Relaxed structures from a DFT study of these cases:
- Sn on In's site with added H near the interface of amorphous HfO2 on amorphous In3GaZn2O8
- Sn on In's site near the interface of amorphous HfO2 on amorphous In3GaZn2O8

They can include metastable forms and reference structures, such as a clean host or a free molecule. Learned potentials proposed many of the starting structures, and made any amorphous part.

A periodic cell (Ga10Hf40In29O160SnZn20, charge +1), relaxed in r2SCAN:
260
Lattice="11 0 0 0 11 0 0 0 26.6804" pbc="T T T"
O 4.35 5.727 0.333
In 1.731 9.246 0.27
O 5.056 0.007 0.533
Ga 0.851 4.072 0.746
O 3.479 8.252 0.743
O 10.529 5.39 0.922
In 9.639 1.824 0.95
Zn 5.06 1.881 1.067
O 0.414 7.78 1.135
O 7.001 5.302 1.441
Zn 6.921 7.4 1.43
O 7.436 9.632 1.481
O 8.87 7.337 1.607
In 9.643 9.383 1.806
O 0.59 2.605 1.92
O 0.732 10.19 1.942
In 1.886 0.938 2.006
O 1.949 5.029 2.01
In 4.865 9.499 1.968
In 3.671 6.493 2.112
Zn 7.231 0.419 2.213
In 8.89 5.262 2.331
O 3.568 2.16 2.41
Ga 0.745 6.449 2.409
O 9.251 0.397 2.488
O 6.405 2.263 2.519
Zn 5.926 4.115 2.467
O 9.141 3.196 2.758
O 5.395 7.604 2.779
O 3.15 10.404 2.987
Zn 3.026 3.787 3.307
O 2.135 7.309 3.323
O 4.599 5.013 3.495
O 5.822 10.706 3.536
O 10.532 5.893 3.678
Zn 4.302 0.883 3.796
In 1.59 9.221 3.771
Zn 7.759 2.398 3.943
O 10.311 9.085 3.921
In 10.99 3.411 3.959
O 7.914 5.638 4.231
O 0.708 1.297 4.258
In 9.989 0.126 4.527
In 5.797 6.58 4.658
In 9.271 7.375 4.678
O 1.868 3.86 4.846
O 7.31 8.089 4.92
O 8.054 0.692 4.957
In 6.672 9.953 5.309
O 3.554 1.378 5.453
O 7.08 3.093 5.65
O 9.818 3.678 5.645
Ga 8.114 4.65 5.829
O 3.895 6.887 5.774
O 1.904 9.151 5.854
In 1.587 1.358 6.195
In 2.624 5.253 6.202
O 6.332 5.481 6.341
O 4.782 9.709 6.383
O 10.756 0.086 6.543
O 9.932 7.977 6.561
Ga 3.438 8.434 6.632
Zn 5.5 3.593 6.78
Ga 4.287 0.439 6.865
In 7.658 1.452 6.956
Zn 0.344 9.219 6.997
O 7.488 10.378 7.191
O 5.591 1.601 7.399
O 8.828 5.362 7.429
O 3.823 4.172 7.462
O 1.021 5.57 7.451
In 10.565 4.018 7.67
O 2.735 0.37 7.83
O 0.877 2.338 7.935
Ga 9.176 7.092 7.933
O 9.102 2.358 8.08
Zn 6.473 6.063 8.131
O 3.026 8.083 8.486
In 10.366 0.637 8.561
O 7.569 7.573 8.745
O 6.375 4.128 8.793
O 0.55 9.723 8.936
Zn 1.399 6.68 8.976
In 7.016 9.671 9.047
O 10.441 7.099 9.317
Zn 5.444 1.358 9.403
Zn 2.1 2.078 9.413
In 2.699 9.993 9.445
In 4.386 4.413 9.489
O 5.007 10.439 9.54
O 7.303 1.286 9.719
O 5.282 6.51 9.738
O 9.029 10.104 9.673
In 8.044 3.381 9.77
O 10.037 4.294 9.803
O 3.995 2.442 9.911
O 2.757 5.568 10.147
Ga 10.362 8.867 10.216
O 10.434 1.232 10.526
Sn 3.672 7.331 10.636
O 2.306 0.524 10.752
Ga 9.77 5.931 10.799
O 1.617 7.699 10.839
In 6.956 7.084 11.072
O 6.659 9.117 11.121
O 1.624 3.019 11.166
O 7.961 5.294 11.169
In 8.523 0.617 11.263
O 9.118 7.693 11.302
O 3.63 9.158 11.411
Ga 5.195 10.174 11.544
In 10.611 3.052 11.689
Zn 0.751 0.356 11.846
O 8.509 2.734 11.801
In 3.564 1.945 11.972
O 10.858 9.596 11.954
O 4.001 4.064 12.128
In 2.018 4.84 12.079
O 5.46 0.924 12.213
O 10.855 5.286 12.172
O 5.058 6.831 12.387
In 1.285 8.266 12.836
Zn 8.06 4.268 12.927
O 8.076 10.671 13.024
In 9.067 8.778 13.101
O 10.779 1.429 13.155
Ga 4.916 5.162 13.233
O 2.176 6.424 13.489
O 2.587 0.979 13.561
O 5.167 9.864 13.608
O 6.374 4.219 13.753
O 1.132 3.849 13.904
O 7.584 7.553 13.877
O 10.594 7.559 13.938
Zn 5.745 8.033 13.926
Hf 6.333 0.423 14.226
O 9.247 4.617 14.398
Hf 0.055 5.623 14.402
Zn 3.358 10.364 14.361
Zn 9.75 0.684 14.718
Hf 1.147 1.994 14.705
O 2.245 8.757 14.659
O 5.194 1.952 15.045
O 4.301 5.328 14.989
O 8.037 0.399 15.4
Hf 3.079 6.96 15.408
O 0.455 10.911 15.373
Zn 8.257 6.715 15.48
O 4.854 7.984 15.643
O 10.393 2.394 15.682
Hf 5.817 3.915 15.733
O 1.493 5.803 15.963
O 5.774 10.759 16.132
O 2.441 2.407 16.211
O 7.482 2.807 16.329
O 9.994 5.982 16.252
O 3.069 10.752 16.294
Hf 9.247 3.891 16.412
O 6.957 5.455 16.353
Hf 1.338 9.738 16.695
Hf 4.313 1.242 16.824
O 7.634 7.968 16.973
Hf 5.785 8.935 17.174
Hf 7.777 0.94 17.326
O 4.675 3.415 17.311
O 2.469 7.844 17.291
O 10.78 8.303 17.381
O 0.084 4.1 17.61
Hf 0.6 6.428 17.703
O 9.467 10.698 17.655
Hf 1.968 3.329 17.908
O 8.597 4.644 18.206
O 5.921 1.281 18.289
O 9.192 2.074 18.285
Hf 7.061 6.022 18.326
Hf 9.011 8.819 18.313
O 5.288 7.386 18.396
O 4.474 9.895 18.514
O 7.198 10.035 18.489
O 1.265 10.675 18.48
O 3.339 1.905 18.66
O 2.156 5.167 18.748
O 0.863 2.133 19.127
Hf 10.453 0.562 19.249
O 5.961 4.827 19.332
Hf 5.223 3.009 19.427
Hf 10.011 3.674 19.446
Hf 3.59 8.147 19.37
O 10.649 5.867 19.52
O 8.322 7.198 19.465
O 1.465 7.709 19.737
O 9.99 9.484 19.989
Hf 5.88 10.695 20.023
Hf 2.483 0.677 20.077
O 6.805 2.435 20.494
O 4.498 1.031 20.711
O 9.799 1.941 20.729
O 8.682 4.514 20.737
Hf 1.507 5.772 20.66
O 3.611 6.58 20.659
O 2.7 9.705 20.725
O 5.067 9.031 20.899
O 0.621 0.182 21.01
O 0.462 3.989 21.048
O 4.28 3.686 21.134
Hf 9.272 6.358 21.14
Hf 0.686 9.072 21.189
O 7.315 10.649 21.374
O 2.288 1.922 21.71
O 0.084 6.98 21.888
Hf 7.473 3.465 21.992
Hf 0.307 2.141 22.087
O 8.007 7.622 22.089
Hf 4.394 5.487 22.209
O 6.408 5.192 22.391
O 2.254 5.631 22.546
Hf 4.14 2.139 22.643
Hf 3.896 9.127 22.586
Hf 8.193 9.534 22.669
O 1.952 8.56 22.819
O 10.207 9.403 22.798
O 4.196 0.022 23.115
O 8.862 5.38 23.094
O 6.18 2.345 23.259
O 8.88 2.613 23.291
O 4.793 7.364 23.277
O 4.031 4.045 23.619
O 0.602 0.665 23.733
O 0.431 3.242 23.821
Hf 7.262 6.582 23.806
Hf 1.351 6.864 23.834
O 7.274 8.642 24.275
O 8.607 10.92 24.272
Hf 9.724 4.199 24.545
O 3.21 1.825 24.556
Hf 7.51 1.708 24.698
Hf 10.506 10.241 24.694
O 6.131 0.179 24.942
O 10.933 5.902 24.913
O 3.734 9.191 24.867
O 5.758 5.787 25.002
O 2.803 6.298 25.063
O 0.586 8.496 25.248
Hf 4.125 0.111 25.264
Hf 1.177 1.886 25.274
O 8.057 3.502 25.519
O 8.403 6.265 25.512
Hf 3.872 4.305 25.59
Hf 4.487 7.375 25.592
Hf 7.292 9.875 26.079
O 10.846 0.555 26.213
O 10.611 3.12 26.206
O 9.298 9.14 26.227
O 5.314 3.132 26.329
O 2.184 3.501 26.287
Zn 6.771 4.695 26.311
Hf 10.04 7.107 26.357
O 2.387 0.305 26.523
O 6.039 8.286 26.57
O 7.92 0.954 26.673

A periodic cell (Ga10Hf40In29O160SnZn20, net moment 1 μB), relaxed in r2SCAN:
260
Lattice="11 0 0 0 11 0 0 0 26.6804" pbc="T T T"
O 4.339 5.742 0.321
In 1.721 9.25 0.263
O 5.061 0.015 0.5
Ga 0.828 4.087 0.742
O 3.476 8.262 0.711
O 10.492 5.389 0.898
In 9.617 1.84 0.953
Zn 5.055 1.882 1.081
O 0.411 7.773 1.114
O 6.998 5.304 1.417
Zn 6.897 7.389 1.412
O 7.404 9.662 1.463
O 8.847 7.344 1.556
In 9.595 9.39 1.791
O 0.565 2.611 1.9
In 4.854 9.513 1.949
O 0.679 10.214 1.882
In 1.863 0.958 1.979
O 1.934 5.056 1.976
In 3.653 6.509 2.109
Zn 7.21 0.426 2.268
In 8.875 5.269 2.338
O 3.554 2.167 2.403
Ga 0.729 6.457 2.409
O 9.217 0.408 2.473
O 6.416 2.278 2.498
Zn 5.921 4.124 2.453
O 5.386 7.614 2.744
O 9.127 3.202 2.759
O 3.114 10.414 2.913
Zn 3.016 3.802 3.294
O 2.11 7.349 3.291
O 4.591 5.022 3.461
O 5.77 10.719 3.521
O 10.498 5.92 3.663
In 1.513 9.26 3.689
Zn 4.229 0.868 3.811
O 10.246 9.084 3.884
Zn 7.731 2.443 3.966
In 10.973 3.389 3.982
O 7.876 5.621 4.24
O 0.667 1.28 4.253
In 9.926 0.122 4.513
In 5.771 6.582 4.649
In 9.236 7.377 4.686
O 1.84 3.942 4.788
O 7.99 0.706 4.949
O 7.279 8.098 4.886
In 6.628 9.954 5.296
O 3.477 1.363 5.466
O 9.777 3.674 5.65
O 3.832 6.914 5.638
O 7.028 3.112 5.682
O 1.837 9.336 5.743
Ga 8.079 4.661 5.864
In 1.52 1.168 6.211
In 2.584 5.285 6.192
O 4.735 9.725 6.32
O 6.304 5.527 6.374
O 10.65 0.03 6.527
Ga 3.347 8.479 6.462
O 9.908 7.924 6.582
Zn 5.466 3.622 6.829
Ga 4.24 0.431 6.867
In 7.599 1.442 6.96
Zn 0.327 9.173 6.983
O 7.415 10.367 7.2
O 5.531 1.603 7.415
O 3.797 4.245 7.485
O 8.806 5.302 7.486
O 1.004 5.524 7.488
In 10.569 3.967 7.667
O 2.725 0.307 7.896
O 0.834 2.24 7.935
Ga 9.17 7.027 7.962
O 9.05 2.346 8.09
Zn 6.334 6.098 8.176
O 2.82 8.092 8.189
In 10.293 0.601 8.543
O 6.295 4.18 8.845
O 7.539 7.527 8.777
Zn 1.502 6.729 8.94
O 0.462 9.727 8.906
In 6.956 9.623 9.048
Zn 2.134 1.891 9.349
O 10.459 7.063 9.337
Zn 5.373 1.28 9.395
In 4.288 4.439 9.526
In 2.646 9.768 9.476
O 4.956 10.343 9.627
O 7.233 1.289 9.711
O 8.957 10.07 9.671
In 7.985 3.386 9.754
O 10.028 4.247 9.815
O 3.966 2.425 9.902
O 5.159 6.574 9.875
Ga 10.319 8.852 10.186
O 2.68 5.592 10.265
O 10.379 1.162 10.521
O 1.744 7.961 10.694
O 2.34 0.381 10.753
Ga 9.784 5.897 10.796
In 6.974 7.067 11.023
In 8.438 0.576 11.236
O 1.621 2.893 11.184
O 7.976 5.264 11.185
Sn 3.669 7.178 11.18
O 6.726 9.124 11.192
O 9.123 7.657 11.312
In 10.575 2.994 11.586
Ga 5.224 10.129 11.597
Zn 0.74 0.347 11.789
O 8.477 2.694 11.788
O 3.711 9.087 11.761
In 3.574 1.869 11.94
O 10.838 9.587 11.939
O 4.032 4.015 12.14
In 2.009 4.702 12.12
O 10.871 5.244 12.183
O 5.485 0.887 12.252
O 5.325 6.743 12.532
In 1.338 8.329 12.776
Zn 8.02 4.211 12.914
O 10.844 1.45 13.136
O 2.644 6.576 13.058
In 9.116 8.779 13.087
O 8.161 10.711 13.077
Ga 4.941 5.075 13.292
O 2.639 0.972 13.588
O 5.29 9.868 13.745
O 6.379 4.11 13.83
O 10.707 7.505 13.85
O 1.201 3.906 13.971
O 7.713 7.615 14.01
Zn 5.872 8.033 13.99
Hf 6.384 0.455 14.264
Zn 3.419 10.339 14.325
O 9.19 4.565 14.414
Hf 10.952 5.575 14.373
Zn 9.772 0.679 14.64
O 2.266 8.739 14.64
Hf 1.18 1.988 14.69
O 4.288 5.304 15.025
O 5.189 1.934 15.119
O 8.09 0.445 15.424
Hf 3.154 7.018 15.397
O 0.485 10.909 15.369
O 10.423 2.391 15.649
Zn 8.265 6.701 15.567
O 4.921 7.981 15.687
Hf 5.799 3.903 15.804
O 1.476 5.94 15.787
O 2.45 2.343 16.233
O 9.99 5.951 16.243
O 5.877 10.79 16.218
O 3.13 10.688 16.28
O 7.469 2.814 16.391
Hf 9.263 3.838 16.427
O 6.912 5.475 16.393
Hf 1.368 9.739 16.686
Hf 4.331 1.188 16.869
O 7.663 7.967 17.029
Hf 5.834 8.951 17.218
Hf 7.791 0.925 17.343
O 2.52 7.825 17.273
O 4.608 3.421 17.361
O 10.816 8.288 17.372
O 0.157 4.116 17.566
Hf 0.643 6.402 17.638
O 9.491 10.698 17.668
Hf 2.048 3.318 17.907
O 9.252 2.101 18.237
O 8.639 4.664 18.196
O 5.945 1.291 18.333
Hf 9.06 8.817 18.335
Hf 7.087 6.029 18.356
O 5.329 7.411 18.444
O 4.501 9.926 18.527
O 7.238 10.037 18.538
O 1.297 10.684 18.47
O 3.364 1.869 18.682
O 2.19 5.199 18.696
O 0.903 2.154 19.119
Hf 10.495 0.582 19.233
O 5.984 4.82 19.334
Hf 10.065 3.697 19.426
Hf 3.626 8.17 19.396
Hf 5.237 3.007 19.457
O 10.691 5.888 19.486
O 8.358 7.205 19.486
O 1.512 7.741 19.746
O 10.024 9.497 19.996
Hf 5.909 10.722 20.049
Hf 2.505 0.687 20.111
O 6.834 2.452 20.506
Hf 1.54 5.796 20.631
O 3.641 6.58 20.647
O 4.523 1.056 20.738
O 9.829 1.962 20.698
O 8.715 4.517 20.709
O 2.727 9.726 20.744
O 5.088 9.052 20.913
O 0.637 0.197 21.007
O 0.49 4.013 21.03
O 4.277 3.704 21.135
Hf 9.305 6.356 21.14
Hf 0.71 9.085 21.197
O 7.341 10.676 21.393
O 2.296 1.943 21.723
O 0.111 6.992 21.87
Hf 7.507 3.495 21.995
Hf 0.31 2.161 22.09
O 8.039 7.618 22.084
Hf 4.402 5.506 22.222
O 6.416 5.208 22.376
O 2.264 5.65 22.525
Hf 3.91 9.146 22.606
Hf 4.153 2.165 22.658
Hf 8.219 9.532 22.663
O 1.97 8.572 22.823
O 10.233 9.404 22.793
O 4.189 0.048 23.113
O 8.863 5.365 23.064
O 6.196 2.371 23.243
O 8.917 2.613 23.267
O 4.809 7.374 23.267
O 4.037 4.064 23.622
O 0.602 0.686 23.719
O 0.445 3.269 23.811
Hf 7.264 6.592 23.799
Hf 1.353 6.872 23.826
O 8.622 10.924 24.243
O 7.279 8.653 24.253
Hf 9.728 4.216 24.544
O 3.218 1.853 24.56
Hf 7.53 1.705 24.669
Hf 10.512 10.254 24.694
O 3.757 9.205 24.849
O 6.135 0.193 24.907
O 10.936 5.913 24.899
O 5.761 5.795 24.992
O 2.806 6.306 25.04
O 0.588 8.507 25.233
Hf 4.125 0.13 25.262
Hf 1.171 1.9 25.27
O 8.038 3.516 25.47
O 8.414 6.259 25.473
Hf 3.858 4.312 25.596
Hf 4.49 7.381 25.591
Hf 7.282 9.898 26.069
O 10.839 0.574 26.195
O 10.594 3.125 26.186
O 9.287 9.154 26.206
O 5.293 3.144 26.34
O 2.164 3.516 26.281
Zn 6.755 4.68 26.3
Hf 10.03 7.117 26.352
O 2.378 0.313 26.493
O 6.05 8.289 26.538
O 7.929 0.968 26.626

A periodic cell (Ga10Hf40In29O160SnZn20, charge +1), relaxed in r2SCAN:
260
Lattice="11 0 0 0 11 0 0 0 26.6804" pbc="T T T"
O 4.341 5.758 0.334
In 1.715 9.259 0.264
O 5.052 0.036 0.52
O 3.468 8.275 0.728
Ga 0.831 4.096 0.751
O 10.502 5.407 0.922
In 9.624 1.847 0.959
Zn 5.05 1.9 1.086
O 0.398 7.798 1.134
O 7.001 5.318 1.429
Zn 6.896 7.403 1.422
O 7.404 9.669 1.477
O 8.844 7.356 1.586
In 9.595 9.405 1.795
O 0.576 2.622 1.922
O 0.68 10.234 1.896
In 1.879 0.967 1.956
O 1.935 5.069 1.986
In 4.856 9.522 1.952
In 3.647 6.526 2.115
Zn 7.201 0.45 2.234
In 8.875 5.277 2.348
O 3.556 2.178 2.418
Zn 5.909 4.139 2.444
Ga 0.721 6.467 2.414
O 9.213 0.422 2.485
O 6.415 2.298 2.507
O 9.132 3.213 2.775
O 5.38 7.627 2.763
O 3.113 10.426 2.923
Zn 3.012 3.818 3.289
O 2.102 7.357 3.305
O 4.591 5.035 3.47
O 5.771 10.74 3.523
O 10.495 5.938 3.676
In 1.512 9.27 3.684
Zn 4.221 0.874 3.823
O 10.243 9.103 3.896
Zn 7.728 2.448 3.968
In 10.979 3.392 3.989
O 0.654 1.291 4.282
O 7.879 5.636 4.253
In 9.919 0.136 4.519
In 5.768 6.59 4.654
In 9.229 7.391 4.678
O 1.84 3.963 4.787
O 7.276 8.111 4.894
O 7.989 0.715 4.959
In 6.621 9.968 5.288
O 3.469 1.358 5.481
O 3.825 6.924 5.649
O 7.033 3.119 5.688
O 9.781 3.679 5.652
O 1.826 9.351 5.742
Ga 8.081 4.666 5.867
In 1.516 1.138 6.224
In 2.586 5.29 6.197
O 4.73 9.73 6.315
O 6.301 5.535 6.375
O 10.635 0.022 6.535
Ga 3.336 8.493 6.465
O 9.902 7.92 6.577
Zn 5.468 3.625 6.832
Ga 4.239 0.432 6.884
In 7.597 1.446 6.968
Zn 0.318 9.168 6.989
O 7.407 10.371 7.193
O 5.531 1.609 7.412
O 3.803 4.258 7.487
O 8.803 5.299 7.487
O 1.003 5.522 7.487
In 10.569 3.965 7.668
O 2.721 0.293 7.904
O 0.833 2.234 7.932
Ga 9.158 7.027 7.958
O 9.055 2.346 8.085
Zn 6.322 6.097 8.18
O 2.806 8.1 8.189
In 10.292 0.6 8.55
O 6.293 4.174 8.842
O 7.53 7.53 8.768
Zn 1.489 6.729 8.942
O 0.459 9.726 8.908
In 6.958 9.626 9.042
O 10.446 7.065 9.328
Zn 5.381 1.295 9.403
Zn 2.122 1.889 9.355
In 4.288 4.434 9.534
In 2.648 9.762 9.498
O 4.975 10.361 9.601
O 7.243 1.298 9.7
O 8.956 10.075 9.665
In 7.988 3.392 9.752
O 10.026 4.248 9.81
O 3.959 2.422 9.896
O 5.154 6.562 9.871
Ga 10.315 8.852 10.186
O 2.673 5.588 10.252
O 10.377 1.166 10.523
O 1.713 7.941 10.696
O 2.329 0.386 10.754
Ga 9.778 5.899 10.792
In 6.966 7.069 11.027
In 8.437 0.584 11.238
O 1.614 2.896 11.177
O 7.969 5.267 11.175
Sn 3.656 7.164 11.172
O 6.725 9.123 11.177
O 9.117 7.659 11.307
In 10.571 2.997 11.598
Ga 5.228 10.133 11.586
O 3.708 9.091 11.656
Zn 0.737 0.349 11.803
O 8.472 2.701 11.783
In 3.569 1.875 11.939
O 10.828 9.59 11.938
O 4.031 4.026 12.122
In 2.001 4.701 12.117
O 5.48 0.894 12.234
O 10.862 5.246 12.176
O 5.312 6.753 12.522
In 1.312 8.311 12.773
Zn 8.008 4.212 12.914
O 2.642 6.575 13.033
O 10.828 1.45 13.139
In 9.102 8.782 13.084
O 8.139 10.706 13.066
Ga 4.927 5.085 13.291
O 2.626 0.977 13.58
O 5.259 9.869 13.709
O 6.366 4.121 13.825
O 10.685 7.501 13.846
O 1.188 3.905 13.961
O 7.698 7.615 13.999
Zn 5.859 8.042 13.992
Hf 6.366 0.452 14.263
Zn 3.4 10.349 14.334
O 9.18 4.559 14.41
Hf 10.936 5.571 14.373
O 2.265 8.736 14.613
Zn 9.764 0.685 14.659
Hf 1.17 1.989 14.697
O 4.276 5.314 15.021
O 5.18 1.936 15.111
O 8.074 0.443 15.42
Hf 3.143 7.03 15.404
O 0.478 10.911 15.368
Zn 8.249 6.711 15.568
O 10.415 2.396 15.654
O 4.913 7.991 15.685
Hf 5.79 3.908 15.803
O 1.462 5.946 15.778
O 2.441 2.35 16.233
O 9.974 5.952 16.239
O 5.852 10.784 16.202
O 3.111 10.693 16.281
O 7.459 2.816 16.387
Hf 9.249 3.844 16.433
O 6.904 5.476 16.395
Hf 1.351 9.745 16.703
Hf 4.32 1.192 16.868
O 7.654 7.972 17.031
Hf 5.824 8.956 17.223
Hf 7.785 0.932 17.345
O 2.502 7.836 17.265
O 4.603 3.423 17.358
O 10.803 8.29 17.377
O 0.146 4.124 17.567
Hf 0.629 6.402 17.636
O 9.484 10.704 17.671
Hf 2.037 3.325 17.91
O 9.24 2.108 18.24
O 8.63 4.67 18.202
O 5.936 1.294 18.328
Hf 9.05 8.824 18.341
Hf 7.077 6.034 18.36
O 5.316 7.414 18.444
O 4.493 9.932 18.53
O 7.228 10.045 18.535
O 1.285 10.691 18.477
O 3.354 1.875 18.684
O 2.178 5.207 18.695
O 0.892 2.163 19.125
Hf 10.482 0.59 19.241
O 5.978 4.822 19.34
Hf 10.056 3.706 19.431
Hf 3.624 8.179 19.411
Hf 5.23 3.01 19.458
O 10.683 5.898 19.49
O 8.345 7.212 19.491
O 1.512 7.753 19.755
O 10.017 9.503 20.002
Hf 2.496 0.697 20.117
Hf 5.901 10.73 20.052
O 6.825 2.448 20.509
Hf 1.534 5.806 20.634
O 4.514 1.062 20.742
O 9.818 1.973 20.704
O 8.709 4.526 20.721
O 3.637 6.581 20.652
O 2.719 9.739 20.756
O 5.077 9.056 20.916
O 0.627 0.209 21.013
O 0.483 4.021 21.036
O 4.278 3.708 21.144
Hf 9.297 6.368 21.144
Hf 0.703 9.095 21.204
O 7.331 10.678 21.399
O 2.291 1.951 21.731
O 0.105 7.001 21.876
Hf 7.498 3.495 21.995
Hf 0.304 2.172 22.092
O 8.031 7.629 22.095
Hf 4.399 5.51 22.227
O 6.413 5.213 22.386
O 2.259 5.657 22.532
Hf 3.902 9.156 22.613
Hf 4.149 2.172 22.664
Hf 8.209 9.541 22.674
O 1.962 8.58 22.834
O 10.223 9.415 22.804
O 4.192 0.055 23.124
O 8.864 5.381 23.079
O 6.192 2.377 23.256
O 8.907 2.624 23.278
O 4.799 7.384 23.278
O 4.033 4.072 23.632
O 0.597 0.694 23.727
O 0.439 3.276 23.82
Hf 7.262 6.598 23.805
Hf 1.35 6.878 23.83
O 7.273 8.658 24.27
O 8.614 10.932 24.263
O 3.212 1.858 24.57
Hf 9.723 4.226 24.55
Hf 7.524 1.719 24.683
Hf 10.509 10.265 24.698
O 6.132 0.203 24.928
O 10.933 5.922 24.914
O 3.746 9.216 24.864
O 5.758 5.808 25.002
O 2.802 6.314 25.055
O 0.581 8.515 25.245
Hf 4.125 0.139 25.269
Hf 1.169 1.914 25.27
O 8.044 3.522 25.493
O 8.408 6.27 25.494
Hf 3.857 4.327 25.605
Hf 4.486 7.393 25.595
Hf 7.282 9.902 26.076
O 10.839 0.588 26.205
O 10.598 3.142 26.205
O 9.287 9.163 26.223
O 2.17 3.518 26.298
Zn 6.763 4.701 26.306
O 5.296 3.165 26.356
Hf 10.028 7.126 26.362
O 2.376 0.32 26.508
O 6.035 8.308 26.561
O 7.924 0.977 26.652
